Relaxed crystal structures

TiNbSbO6 (P-1), relaxed in r2SCANh:
{"group": "P-1", "cell": {"a": 4.832, "b": 5.502, "c": 8.619, "alpha": 91.45, "beta": 106.27, "gamma": 90.8}, "sites": [["Ti", "2i", 0.069, 0.3228, 0.152], ["Nb", "2i", 0.4109, 0.1815, 0.848], ["Sb", "2i", 0.3014, 0.7439, 0.5013], ["O", "2i", 0.0948, 0.9238, 0.7771], ["O", "2i", 0.1763, 0.4319, 0.7755], ["O", "2i", 0.2208, 0.653, 0.0606], ["O", "2i", 0.3402, 0.1536, 0.0623], ["O", "2i", 0.3503, 0.4162, 0.3618], ["O", "2i", 0.4852, 0.0856, 0.6357]]}

GaTi8Nb8Sb7O48 (P1), relaxed in r2SCANh:
{"group": "P1", "cell": {"a": 10.421, "b": 10.069, "c": 11.012, "alpha": 116.05, "beta": 118.02, "gamma": 64.98}, "sites": [["Ti", "1a", 0.8974, 0.2201, 0.9655], ["Ti", "1a", 0.8585, 0.5252, 0.5302], ["Ti", "1a", 0.397, 0.7154, 0.9662], ["Ti", "1a", 0.3557, 0.0206, 0.5337], ["Ti", "1a", 0.6498, 0.964, 0.4662], ["Ti", "1a", 0.6064, 0.2727, 0.0337], ["Ti", "1a", 0.149, 0.4641, 0.4634], ["Ti", "1a", 0.1071, 0.7724, 0.0347], ["Nb", "1a", 0.2327, 0.4073, 0.7944], ["Nb", "1a", 0.5182, 0.3282, 0.7036], ["Nb", "1a", 0.7387, 0.9023, 0.7965], ["Nb", "1a", 0.0222, 0.8336, 0.7051], ["Nb", "1a", 0.9842, 0.1541, 0.2921], ["Nb", "1a", 0.2708, 0.0836, 0.2062], ["Nb", "1a", 0.4856, 0.655, 0.2963], ["Nb", "1a", 0.7685, 0.5837, 0.2012], ["Ga", "1a", 0.7741, 0.5136, 0.7872], ["Sb", "1a", 0.9527, 0.2005, 0.6534], ["Sb", "1a", 0.3075, 0.043, 0.8522], ["Sb", "1a", 0.4506, 0.6979, 0.6562], ["Sb", "1a", 0.5557, 0.2901, 0.3479], ["Sb", "1a", 0.6991, 0.9463, 0.1503], ["Sb", "1a", 0.056, 0.7909, 0.3491], ["Sb", "1a", 0.1987, 0.4481, 0.1497], ["O", "1a", 0.9094, 0.8187, 0.9544], ["O", "1a", 0.8491, 0.9185, 0.548], ["O", "1a", 0.1336, 0.5521, 0.9139], ["O", "1a", 0.6243, 0.1842, 0.5888], ["O", "1a", 0.6505, 0.2952, 0.8888], ["O", "1a", 0.1049, 0.4428, 0.6091], ["O", "1a", 0.8698, 0.0188, 0.83], ["O", "1a", 0.8849, 0.7212, 0.6701], ["O", "1a", 0.8835, 0.3158, 0.8262], ["O", "1a", 0.879, 0.4376, 0.6675], ["O", "1a", 0.1597, 0.2317, 0.7577], ["O", "1a", 0.5846, 0.5067, 0.7416], ["O", "1a", 0.4079, 0.3181, 0.9506], ["O", "1a", 0.3466, 0.4145, 0.5443], ["O", "1a", 0.6357, 0.0495, 0.9127], ["O", "1a", 0.1243, 0.6867, 0.5882], ["O", "1a", 0.151, 0.7952, 0.8895], ["O", "1a", 0.606, 0.9379, 0.6115], ["O", "1a", 0.3704, 0.5173, 0.83], ["O", "1a", 0.3816, 0.2195, 0.6692], ["O", "1a", 0.3851, 0.7974, 0.8259], ["O", "1a", 0.3717, 0.9441, 0.6797], ["O", "1a", 0.6684, 0.7198, 0.7687], ["O", "1a", 0.0996, 0.0082, 0.7482], ["O", "1a", 0.6578, 0.5697, 0.4528], ["O", "1a", 0.5964, 0.6724, 0.049], ["O", "1a", 0.8817, 0.3035, 0.4061], ["O", "1a", 0.3704, 0.9364, 0.0871], ["O", "1a", 0.4012, 0.0457, 0.3899], ["O", "1a", 0.8551, 0.1942, 0.108], ["O", "1a", 0.6218, 0.7679, 0.3305], ["O", "1a", 0.6339, 0.4705, 0.1691], ["O", "1a", 0.6377, 0.0448, 0.3245], ["O", "1a", 0.618, 0.1931, 0.1752], ["O", "1a", 0.9056, 0.9834, 0.2552], ["O", "1a", 0.3493, 0.2545, 0.2422], ["O", "1a", 0.1569, 0.0688, 0.4518], ["O", "1a", 0.0957, 0.1715, 0.0466], ["O", "1a", 0.3817, 0.8021, 0.4121], ["O", "1a", 0.8725, 0.4395, 0.0858], ["O", "1a", 0.9018, 0.5475, 0.3874], ["O", "1a", 0.3552, 0.692, 0.1113], ["O", "1a", 0.1219, 0.2667, 0.3281], ["O", "1a", 0.1339, 0.9712, 0.1696], ["O", "1a", 0.1381, 0.5459, 0.3239], ["O", "1a", 0.1182, 0.6931, 0.1762], ["O", "1a", 0.4066, 0.4829, 0.2564], ["O", "1a", 0.8489, 0.7559, 0.2426]]}

LuTi8Nb8Sb7O48 (P1), relaxed in r2SCANh:
{"group": "P1", "cell": {"a": 10.334, "b": 10.034, "c": 10.969, "alpha": 115.83, "beta": 117.64, "gamma": 65.66}, "sites": [["Ti", "1a", 0.8974, 0.2201, 0.9655], ["Ti", "1a", 0.8538, 0.5256, 0.5417], ["Ti", "1a", 0.3963, 0.719, 0.9708], ["Ti", "1a", 0.3508, 0.0291, 0.5413], ["Ti", "1a", 0.6462, 0.9708, 0.4699], ["Ti", "1a", 0.604, 0.2763, 0.0367], ["Ti", "1a", 0.1479, 0.4676, 0.4697], ["Ti", "1a", 0.1011, 0.7722, 0.0357], ["Nb", "1a", 0.2313, 0.4083, 0.7982], ["Nb", "1a", 0.5215, 0.3398, 0.7106], ["Nb", "1a", 0.7304, 0.9045, 0.7969], ["Nb", "1a", 0.0198, 0.8363, 0.7085], ["Nb", "1a", 0.9793, 0.1612, 0.298], ["Nb", "1a", 0.2675, 0.0853, 0.21], ["Nb", "1a", 0.4821, 0.6614, 0.3004], ["Nb", "1a", 0.7698, 0.5845, 0.206], ["Lu", "1a", 0.8181, 0.5573, 0.874], ["Sb", "1a", 0.9421, 0.2092, 0.6529], ["Sb", "1a", 0.3024, 0.0439, 0.8512], ["Sb", "1a", 0.4504, 0.6912, 0.6581], ["Sb", "1a", 0.5556, 0.2983, 0.3558], ["Sb", "1a", 0.6937, 0.9542, 0.1547], ["Sb", "1a", 0.0547, 0.7937, 0.3527], ["Sb", "1a", 0.2008, 0.4438, 0.1559], ["O", "1a", 0.8986, 0.7909, 0.951], ["O", "1a", 0.8449, 0.9237, 0.5548], ["O", "1a", 0.1248, 0.5471, 0.9166], ["O", "1a", 0.6212, 0.1899, 0.5912], ["O", "1a", 0.651, 0.2969, 0.8926], ["O", "1a", 0.1006, 0.4482, 0.6146], ["O", "1a", 0.8762, 0.0167, 0.8443], ["O", "1a", 0.877, 0.7255, 0.6728], ["O", "1a", 0.8915, 0.2981, 0.8295], ["O", "1a", 0.871, 0.4461, 0.6785], ["O", "1a", 0.1549, 0.2336, 0.7576], ["O", "1a", 0.5933, 0.5124, 0.7541], ["O", "1a", 0.4048, 0.3193, 0.9543], ["O", "1a", 0.347, 0.4239, 0.5522], ["O", "1a", 0.6393, 0.0542, 0.9236], ["O", "1a", 0.1186, 0.6891, 0.5886], ["O", "1a", 0.1455, 0.7916, 0.8909], ["O", "1a", 0.6015, 0.9469, 0.6181], ["O", "1a", 0.3701, 0.5195, 0.8359], ["O", "1a", 0.3781, 0.2258, 0.6723], ["O", "1a", 0.3802, 0.7977, 0.827], ["O", "1a", 0.363, 0.9472, 0.6782], ["O", "1a", 0.6497, 0.7407, 0.7679], ["O", "1a", 0.0966, 0.0066, 0.7488], ["O", "1a", 0.6534, 0.5717, 0.4546], ["O", "1a", 0.5951, 0.6791, 0.0513], ["O", "1a", 0.8775, 0.3059, 0.4155], ["O", "1a", 0.3663, 0.9398, 0.0892], ["O", "1a", 0.3989, 0.0466, 0.3917], ["O", "1a", 0.8528, 0.2131, 0.1192], ["O", "1a", 0.6216, 0.7707, 0.3328], ["O", "1a", 0.6286, 0.4773, 0.1691], ["O", "1a", 0.6362, 0.0506, 0.3304], ["O", "1a", 0.6167, 0.1987, 0.1814], ["O", "1a", 0.9021, 0.9877, 0.2559], ["O", "1a", 0.349, 0.2576, 0.2486], ["O", "1a", 0.1517, 0.0725, 0.4533], ["O", "1a", 0.0958, 0.1818, 0.0574], ["O", "1a", 0.3784, 0.8065, 0.4153], ["O", "1a", 0.8651, 0.4641, 0.0708], ["O", "1a", 0.8988, 0.5439, 0.3851], ["O", "1a", 0.3476, 0.6953, 0.1138], ["O", "1a", 0.1237, 0.2688, 0.3358], ["O", "1a", 0.1235, 0.9729, 0.1661], ["O", "1a", 0.1364, 0.5479, 0.3287], ["O", "1a", 0.1137, 0.6935, 0.1779], ["O", "1a", 0.4059, 0.4854, 0.2615], ["O", "1a", 0.8454, 0.7619, 0.2474]]}

Ti7GeNb8Sb8O48 (P1), relaxed in r2SCANh:
{"group": "P1", "cell": {"a": 10.32, "b": 10.1, "c": 10.975, "alpha": 116.1, "beta": 117.89, "gamma": 64.99}, "sites": [["Ge", "1a", 0.8836, 0.2267, 0.9633], ["Ti", "1a", 0.8532, 0.5299, 0.5371], ["Ti", "1a", 0.3973, 0.7212, 0.9647], ["Ti", "1a", 0.3537, 0.0315, 0.5294], ["Ti", "1a", 0.6437, 0.9697, 0.4629], ["Ti", "1a", 0.6049, 0.2789, 0.038], ["Ti", "1a", 0.1458, 0.4703, 0.4641], ["Ti", "1a", 0.1034, 0.7804, 0.0349], ["Nb", "1a", 0.2311, 0.4115, 0.7949], ["Nb", "1a", 0.5189, 0.3394, 0.7039], ["Nb", "1a", 0.7324, 0.9147, 0.7961], ["Nb", "1a", 0.0193, 0.839, 0.7046], ["Nb", "1a", 0.9799, 0.162, 0.2951], ["Nb", "1a", 0.2577, 0.0924, 0.1936], ["Nb", "1a", 0.4798, 0.6617, 0.2942], ["Nb", "1a", 0.7704, 0.5871, 0.2056], ["Sb", "1a", 0.8013, 0.5522, 0.8516], ["Sb", "1a", 0.9459, 0.2014, 0.6554], ["Sb", "1a", 0.3062, 0.0476, 0.8493], ["Sb", "1a", 0.4451, 0.7066, 0.6486], ["Sb", "1a", 0.5534, 0.2966, 0.3502], ["Sb", "1a", 0.6963, 0.9505, 0.1499], ["Sb", "1a", 0.0546, 0.7979, 0.35], ["Sb", "1a", 0.1951, 0.453, 0.149], ["O", "1a", 0.9021, 0.8259, 0.9526], ["O", "1a", 0.8458, 0.9247, 0.5478], ["O", "1a", 0.1287, 0.559, 0.9126], ["O", "1a", 0.6225, 0.1913, 0.5881], ["O", "1a", 0.6609, 0.2984, 0.8927], ["O", "1a", 0.1015, 0.4487, 0.6105], ["O", "1a", 0.8684, 0.0294, 0.8335], ["O", "1a", 0.8808, 0.7291, 0.6716], ["O", "1a", 0.886, 0.2991, 0.8309], ["O", "1a", 0.8653, 0.4489, 0.6789], ["O", "1a", 0.1542, 0.2394, 0.7586], ["O", "1a", 0.5966, 0.511, 0.7431], ["O", "1a", 0.4052, 0.3266, 0.953], ["O", "1a", 0.3477, 0.4224, 0.5462], ["O", "1a", 0.6272, 0.0604, 0.9119], ["O", "1a", 0.1227, 0.6909, 0.588], ["O", "1a", 0.1486, 0.8009, 0.8893], ["O", "1a", 0.6005, 0.9484, 0.6091], ["O", "1a", 0.3716, 0.5219, 0.8308], ["O", "1a", 0.3831, 0.2276, 0.6718], ["O", "1a", 0.3852, 0.8012, 0.8238], ["O", "1a", 0.3652, 0.9483, 0.674], ["O", "1a", 0.6541, 0.7404, 0.7585], ["O", "1a", 0.0978, 0.0108, 0.7437], ["O", "1a", 0.6529, 0.5779, 0.4544], ["O", "1a", 0.5987, 0.673, 0.0473], ["O", "1a", 0.8761, 0.3111, 0.4116], ["O", "1a", 0.3709, 0.9405, 0.0857], ["O", "1a", 0.3961, 0.0528, 0.3879], ["O", "1a", 0.8518, 0.1975, 0.1071], ["O", "1a", 0.6199, 0.7719, 0.329], ["O", "1a", 0.6316, 0.4771, 0.1708], ["O", "1a", 0.6347, 0.0513, 0.324], ["O", "1a", 0.617, 0.1991, 0.1764], ["O", "1a", 0.9031, 0.9888, 0.2573], ["O", "1a", 0.3458, 0.2609, 0.241], ["O", "1a", 0.1513, 0.0785, 0.4523], ["O", "1a", 0.091, 0.173, 0.0449], ["O", "1a", 0.3763, 0.8093, 0.4109], ["O", "1a", 0.8734, 0.4343, 0.0886], ["O", "1a", 0.8988, 0.5531, 0.3915], ["O", "1a", 0.3514, 0.6984, 0.1098], ["O", "1a", 0.117, 0.2743, 0.3293], ["O", "1a", 0.129, 0.976, 0.1703], ["O", "1a", 0.1341, 0.5514, 0.324], ["O", "1a", 0.115, 0.6982, 0.1751], ["O", "1a", 0.4036, 0.4891, 0.2567], ["O", "1a", 0.8469, 0.7598, 0.2419]]}

ZrTi7Nb8Sb8O48 (P1), relaxed in r2SCANh:
{"group": "P1", "cell": {"a": 10.373, "b": 10.143, "c": 11.043, "alpha": 116.09, "beta": 117.69, "gamma": 65.05}, "sites": [["Zr", "1a", 0.8963, 0.2198, 0.9641], ["Ti", "1a", 0.853, 0.5308, 0.533], ["Ti", "1a", 0.3972, 0.7199, 0.9664], ["Ti", "1a", 0.3553, 0.0299, 0.5346], ["Ti", "1a", 0.6471, 0.9702, 0.4662], ["Ti", "1a", 0.6002, 0.2807, 0.037], ["Ti", "1a", 0.147, 0.4697, 0.4651], ["Ti", "1a", 0.1025, 0.7796, 0.0346], ["Nb", "1a", 0.2306, 0.4128, 0.7945], ["Nb", "1a", 0.5171, 0.3392, 0.7043], ["Nb", "1a", 0.7284, 0.9085, 0.7931], ["Nb", "1a", 0.019, 0.8363, 0.7043], ["Nb", "1a", 0.9844, 0.1614, 0.2988], ["Nb", "1a", 0.2723, 0.0871, 0.2043], ["Nb", "1a", 0.4801, 0.6624, 0.2949], ["Nb", "1a", 0.7671, 0.5914, 0.207], ["Sb", "1a", 0.8023, 0.5483, 0.8455], ["Sb", "1a", 0.9474, 0.2062, 0.6456], ["Sb", "1a", 0.3009, 0.046, 0.8475], ["Sb", "1a", 0.4432, 0.7038, 0.6506], ["Sb", "1a", 0.5575, 0.2973, 0.3528], ["Sb", "1a", 0.6984, 0.9537, 0.1539], ["Sb", "1a", 0.0541, 0.7958, 0.3481], ["Sb", "1a", 0.202, 0.4495, 0.1544], ["O", "1a", 0.903, 0.8256, 0.9517], ["O", "1a", 0.8462, 0.9205, 0.5463], ["O", "1a", 0.1277, 0.5599, 0.9107], ["O", "1a", 0.6229, 0.19, 0.5911], ["O", "1a", 0.6459, 0.3043, 0.8909], ["O", "1a", 0.1027, 0.4479, 0.6104], ["O", "1a", 0.8688, 0.0115, 0.8221], ["O", "1a", 0.8814, 0.7239, 0.6688], ["O", "1a", 0.8856, 0.3055, 0.8183], ["O", "1a", 0.8644, 0.4496, 0.6718], ["O", "1a", 0.154, 0.2391, 0.7555], ["O", "1a", 0.5961, 0.5102, 0.7421], ["O", "1a", 0.4019, 0.3274, 0.9536], ["O", "1a", 0.347, 0.4231, 0.5486], ["O", "1a", 0.6296, 0.0603, 0.9114], ["O", "1a", 0.1217, 0.6889, 0.5871], ["O", "1a", 0.1483, 0.8017, 0.8893], ["O", "1a", 0.6013, 0.9468, 0.6102], ["O", "1a", 0.3688, 0.5228, 0.8302], ["O", "1a", 0.3816, 0.2268, 0.6713], ["O", "1a", 0.3839, 0.8009, 0.8248], ["O", "1a", 0.3647, 0.9471, 0.6752], ["O", "1a", 0.6514, 0.7378, 0.7546], ["O", "1a", 0.0938, 0.0111, 0.7428], ["O", "1a", 0.6539, 0.5775, 0.451], ["O", "1a", 0.5965, 0.6725, 0.0469], ["O", "1a", 0.8809, 0.3085, 0.4147], ["O", "1a", 0.3779, 0.9374, 0.0913], ["O", "1a", 0.4001, 0.0521, 0.3931], ["O", "1a", 0.8482, 0.1994, 0.1176], ["O", "1a", 0.6185, 0.7737, 0.3296], ["O", "1a", 0.6306, 0.4776, 0.1697], ["O", "1a", 0.6373, 0.0526, 0.3277], ["O", "1a", 0.613, 0.1992, 0.1759], ["O", "1a", 0.9051, 0.9895, 0.2593], ["O", "1a", 0.3523, 0.2625, 0.2506], ["O", "1a", 0.1551, 0.0746, 0.4535], ["O", "1a", 0.1174, 0.176, 0.0545], ["O", "1a", 0.3786, 0.8092, 0.4123], ["O", "1a", 0.8751, 0.4506, 0.0926], ["O", "1a", 0.8994, 0.5508, 0.3887], ["O", "1a", 0.3513, 0.6978, 0.1104], ["O", "1a", 0.12, 0.2729, 0.3312], ["O", "1a", 0.1309, 0.978, 0.168], ["O", "1a", 0.1376, 0.5505, 0.326], ["O", "1a", 0.115, 0.6984, 0.1748], ["O", "1a", 0.4069, 0.4897, 0.2607], ["O", "1a", 0.8458, 0.7629, 0.2449]]}

TlTi8Nb8Sb7O48 (P1), relaxed in r2SCAN:
{"group": "P1", "cell": {"a": 10.407, "b": 10.064, "c": 11.046, "alpha": 115.99, "beta": 117.85, "gamma": 65.73}, "sites": [["Ti", "1a", 0.8974, 0.2201, 0.9655], ["Ti", "1a", 0.853, 0.5265, 0.5334], ["Ti", "1a", 0.3946, 0.719, 0.9659], ["Ti", "1a", 0.3502, 0.028, 0.5372], ["Ti", "1a", 0.645, 0.9725, 0.4645], ["Ti", "1a", 0.6036, 0.2742, 0.032], ["Ti", "1a", 0.1475, 0.467, 0.4653], ["Ti", "1a", 0.1049, 0.7705, 0.0334], ["Nb", "1a", 0.2314, 0.4062, 0.7917], ["Nb", "1a", 0.5217, 0.3391, 0.7072], ["Nb", "1a", 0.7282, 0.9054, 0.7891], ["Nb", "1a", 0.0193, 0.8361, 0.7049], ["Nb", "1a", 0.9799, 0.1591, 0.2937], ["Nb", "1a", 0.2678, 0.0859, 0.2066], ["Nb", "1a", 0.4813, 0.6614, 0.2966], ["Nb", "1a", 0.7674, 0.5847, 0.2019], ["Tl", "1a", 0.8214, 0.5619, 0.8671], ["Sb", "1a", 0.9409, 0.2103, 0.6504], ["Sb", "1a", 0.3018, 0.0452, 0.8478], ["Sb", "1a", 0.4467, 0.691, 0.6537], ["Sb", "1a", 0.5542, 0.2985, 0.3489], ["Sb", "1a", 0.6938, 0.9506, 0.1492], ["Sb", "1a", 0.054, 0.7935, 0.3486], ["Sb", "1a", 0.1973, 0.4463, 0.1511], ["O", "1a", 0.8986, 0.7823, 0.9464], ["O", "1a", 0.8432, 0.9239, 0.5528], ["O", "1a", 0.1333, 0.546, 0.9149], ["O", "1a", 0.6202, 0.1907, 0.5862], ["O", "1a", 0.6499, 0.2954, 0.8869], ["O", "1a", 0.1011, 0.4477, 0.6096], ["O", "1a", 0.8767, 0.0146, 0.8417], ["O", "1a", 0.8754, 0.7245, 0.6683], ["O", "1a", 0.8909, 0.3021, 0.828], ["O", "1a", 0.8748, 0.4391, 0.667], ["O", "1a", 0.1544, 0.2325, 0.7532], ["O", "1a", 0.5871, 0.5151, 0.7482], ["O", "1a", 0.4057, 0.3147, 0.9463], ["O", "1a", 0.3453, 0.4229, 0.5478], ["O", "1a", 0.6409, 0.052, 0.9195], ["O", "1a", 0.1175, 0.6898, 0.5848], ["O", "1a", 0.1445, 0.7905, 0.8866], ["O", "1a", 0.5989, 0.9498, 0.6142], ["O", "1a", 0.3704, 0.5192, 0.8322], ["O", "1a", 0.3773, 0.2252, 0.6662], ["O", "1a", 0.3804, 0.7987, 0.8247], ["O", "1a", 0.3595, 0.9492, 0.6737], ["O", "1a", 0.6438, 0.7433, 0.7564], ["O", "1a", 0.0963, 0.0065, 0.748], ["O", "1a", 0.6523, 0.5691, 0.448], ["O", "1a", 0.5925, 0.6801, 0.0515], ["O", "1a", 0.8763, 0.3044, 0.4075], ["O", "1a", 0.3643, 0.94, 0.0849], ["O", "1a", 0.3976, 0.046, 0.3871], ["O", "1a", 0.8525, 0.2097, 0.1133], ["O", "1a", 0.6196, 0.7718, 0.3311], ["O", "1a", 0.6275, 0.4755, 0.1645], ["O", "1a", 0.6365, 0.0489, 0.3254], ["O", "1a", 0.6148, 0.1968, 0.175], ["O", "1a", 0.9016, 0.9855, 0.2499], ["O", "1a", 0.3478, 0.2573, 0.2442], ["O", "1a", 0.151, 0.0708, 0.4473], ["O", "1a", 0.0951, 0.1805, 0.0534], ["O", "1a", 0.379, 0.8055, 0.4127], ["O", "1a", 0.8668, 0.4563, 0.0742], ["O", "1a", 0.8971, 0.545, 0.3824], ["O", "1a", 0.3461, 0.6966, 0.1106], ["O", "1a", 0.1223, 0.2683, 0.3307], ["O", "1a", 0.1227, 0.971, 0.1601], ["O", "1a", 0.1358, 0.5486, 0.3251], ["O", "1a", 0.1165, 0.6933, 0.176], ["O", "1a", 0.4045, 0.4844, 0.2554], ["O", "1a", 0.8446, 0.7612, 0.2441]]}

ScTi8Nb8Sb7O48 (P1), relaxed in r2SCANh:
{"group": "P1", "cell": {"a": 10.383, "b": 10.044, "c": 10.934, "alpha": 115.79, "beta": 117.71, "gamma": 65.4}, "sites": [["Ti", "1a", 0.8974, 0.2201, 0.9655], ["Ti", "1a", 0.8573, 0.5272, 0.5446], ["Ti", "1a", 0.3972, 0.7207, 0.9713], ["Ti", "1a", 0.3546, 0.0276, 0.5405], ["Ti", "1a", 0.6489, 0.9697, 0.4707], ["Ti", "1a", 0.6064, 0.278, 0.0387], ["Ti", "1a", 0.1486, 0.4697, 0.4703], ["Ti", "1a", 0.1044, 0.7758, 0.0389], ["Nb", "1a", 0.2342, 0.4103, 0.8007], ["Nb", "1a", 0.5198, 0.3372, 0.709], ["Nb", "1a", 0.735, 0.9035, 0.8006], ["Nb", "1a", 0.0212, 0.8387, 0.7098], ["Nb", "1a", 0.9831, 0.1619, 0.3001], ["Nb", "1a", 0.2686, 0.0885, 0.2104], ["Nb", "1a", 0.4863, 0.661, 0.3015], ["Nb", "1a", 0.7713, 0.5862, 0.2048], ["Sc", "1a", 0.8027, 0.536, 0.8562], ["Sb", "1a", 0.9475, 0.2081, 0.6528], ["Sb", "1a", 0.3049, 0.0449, 0.8537], ["Sb", "1a", 0.4557, 0.6961, 0.6604], ["Sb", "1a", 0.5565, 0.2976, 0.3565], ["Sb", "1a", 0.698, 0.954, 0.1557], ["Sb", "1a", 0.0563, 0.7952, 0.3552], ["Sb", "1a", 0.202, 0.449, 0.1557], ["O", "1a", 0.9053, 0.8046, 0.9561], ["O", "1a", 0.8472, 0.9267, 0.5554], ["O", "1a", 0.1334, 0.5529, 0.921], ["O", "1a", 0.6207, 0.1898, 0.5905], ["O", "1a", 0.652, 0.2979, 0.8931], ["O", "1a", 0.1026, 0.4498, 0.6163], ["O", "1a", 0.8767, 0.0193, 0.8433], ["O", "1a", 0.8809, 0.7266, 0.6741], ["O", "1a", 0.8877, 0.2978, 0.8255], ["O", "1a", 0.873, 0.4496, 0.6847], ["O", "1a", 0.1572, 0.2365, 0.761], ["O", "1a", 0.5948, 0.5102, 0.7533], ["O", "1a", 0.4078, 0.3204, 0.9565], ["O", "1a", 0.3475, 0.4253, 0.5522], ["O", "1a", 0.6419, 0.0558, 0.9244], ["O", "1a", 0.119, 0.6908, 0.589], ["O", "1a", 0.1489, 0.796, 0.8927], ["O", "1a", 0.6058, 0.9453, 0.6191], ["O", "1a", 0.3722, 0.5209, 0.8368], ["O", "1a", 0.3805, 0.2257, 0.6735], ["O", "1a", 0.3826, 0.799, 0.8274], ["O", "1a", 0.3696, 0.9477, 0.6818], ["O", "1a", 0.6594, 0.7363, 0.7755], ["O", "1a", 0.099, 0.0088, 0.7485], ["O", "1a", 0.6578, 0.572, 0.4573], ["O", "1a", 0.5952, 0.6831, 0.0538], ["O", "1a", 0.8836, 0.3072, 0.42], ["O", "1a", 0.366, 0.9427, 0.0886], ["O", "1a", 0.401, 0.0476, 0.3926], ["O", "1a", 0.8552, 0.2151, 0.1209], ["O", "1a", 0.6252, 0.7708, 0.3344], ["O", "1a", 0.6315, 0.4788, 0.1703], ["O", "1a", 0.6369, 0.051, 0.33], ["O", "1a", 0.6204, 0.2005, 0.1835], ["O", "1a", 0.9052, 0.9898, 0.2592], ["O", "1a", 0.3502, 0.2597, 0.2486], ["O", "1a", 0.1558, 0.0725, 0.4561], ["O", "1a", 0.0953, 0.1849, 0.057], ["O", "1a", 0.3836, 0.8069, 0.4182], ["O", "1a", 0.861, 0.4682, 0.0643], ["O", "1a", 0.9003, 0.5445, 0.3848], ["O", "1a", 0.3526, 0.6985, 0.117], ["O", "1a", 0.1254, 0.2705, 0.3375], ["O", "1a", 0.1273, 0.9771, 0.1701], ["O", "1a", 0.1362, 0.5492, 0.3279], ["O", "1a", 0.1188, 0.6971, 0.1821], ["O", "1a", 0.408, 0.4877, 0.2628], ["O", "1a", 0.8477, 0.7638, 0.2496]]}

InTi8Nb8Sb7O48 (P1), relaxed in r2SCANh:
{"group": "P1", "cell": {"a": 10.404, "b": 10.015, "c": 10.947, "alpha": 115.78, "beta": 117.87, "gamma": 65.68}, "sites": [["Ti", "1a", 0.8974, 0.2201, 0.9655], ["Ti", "1a", 0.8567, 0.5288, 0.5433], ["Ti", "1a", 0.3943, 0.7227, 0.9724], ["Ti", "1a", 0.353, 0.0289, 0.5423], ["Ti", "1a", 0.6473, 0.9735, 0.4712], ["Ti", "1a", 0.6078, 0.278, 0.0399], ["Ti", "1a", 0.1487, 0.4705, 0.4714], ["Ti", "1a", 0.1022, 0.7726, 0.0382], ["Nb", "1a", 0.2353, 0.4088, 0.8002], ["Nb", "1a", 0.5211, 0.3404, 0.7118], ["Nb", "1a", 0.7336, 0.9029, 0.7987], ["Nb", "1a", 0.0214, 0.8398, 0.7109], ["Nb", "1a", 0.982, 0.1634, 0.3008], ["Nb", "1a", 0.2665, 0.0891, 0.2113], ["Nb", "1a", 0.4851, 0.6627, 0.3028], ["Nb", "1a", 0.7686, 0.5898, 0.2055], ["In", "1a", 0.8114, 0.5543, 0.8698], ["Sb", "1a", 0.9441, 0.2145, 0.6553], ["Sb", "1a", 0.3044, 0.0463, 0.8546], ["Sb", "1a", 0.4513, 0.6932, 0.6606], ["Sb", "1a", 0.5554, 0.3002, 0.3568], ["Sb", "1a", 0.6967, 0.9548, 0.1563], ["Sb", "1a", 0.0565, 0.7963, 0.3566], ["Sb", "1a", 0.2005, 0.4488, 0.1566], ["O", "1a", 0.9021, 0.7786, 0.9514], ["O", "1a", 0.8447, 0.9302, 0.5603], ["O", "1a", 0.1406, 0.5491, 0.9254], ["O", "1a", 0.619, 0.1927, 0.591], ["O", "1a", 0.6541, 0.2979, 0.8936], ["O", "1a", 0.1029, 0.452, 0.6175], ["O", "1a", 0.8813, 0.0161, 0.8508], ["O", "1a", 0.8779, 0.7281, 0.6744], ["O", "1a", 0.89, 0.2992, 0.8293], ["O", "1a", 0.8773, 0.4498, 0.6844], ["O", "1a", 0.1568, 0.2363, 0.761], ["O", "1a", 0.5905, 0.5155, 0.7555], ["O", "1a", 0.4106, 0.3156, 0.9537], ["O", "1a", 0.3465, 0.4285, 0.5542], ["O", "1a", 0.6499, 0.0542, 0.9299], ["O", "1a", 0.1165, 0.6932, 0.5884], ["O", "1a", 0.1466, 0.7924, 0.8922], ["O", "1a", 0.6041, 0.9494, 0.6229], ["O", "1a", 0.3737, 0.5214, 0.8394], ["O", "1a", 0.3792, 0.2276, 0.6727], ["O", "1a", 0.3798, 0.8, 0.8281], ["O", "1a", 0.3654, 0.9513, 0.682], ["O", "1a", 0.6506, 0.7421, 0.7722], ["O", "1a", 0.0991, 0.0091, 0.753], ["O", "1a", 0.6575, 0.5705, 0.4562], ["O", "1a", 0.5914, 0.6896, 0.0588], ["O", "1a", 0.8834, 0.3072, 0.4204], ["O", "1a", 0.361, 0.9455, 0.0874], ["O", "1a", 0.4003, 0.047, 0.3922], ["O", "1a", 0.8553, 0.2235, 0.1239], ["O", "1a", 0.6255, 0.7722, 0.337], ["O", "1a", 0.6291, 0.4809, 0.1694], ["O", "1a", 0.6367, 0.0522, 0.3312], ["O", "1a", 0.6199, 0.202, 0.1847], ["O", "1a", 0.9037, 0.9904, 0.2561], ["O", "1a", 0.3496, 0.2604, 0.25], ["O", "1a", 0.1547, 0.072, 0.4541], ["O", "1a", 0.094, 0.1906, 0.0612], ["O", "1a", 0.3849, 0.8073, 0.4206], ["O", "1a", 0.8592, 0.4827, 0.064], ["O", "1a", 0.8989, 0.545, 0.384], ["O", "1a", 0.3497, 0.7015, 0.1191], ["O", "1a", 0.1263, 0.2709, 0.3394], ["O", "1a", 0.1219, 0.9765, 0.1654], ["O", "1a", 0.1357, 0.5508, 0.3293], ["O", "1a", 0.1204, 0.6982, 0.1849], ["O", "1a", 0.4072, 0.4878, 0.2625], ["O", "1a", 0.8462, 0.769, 0.255]]}
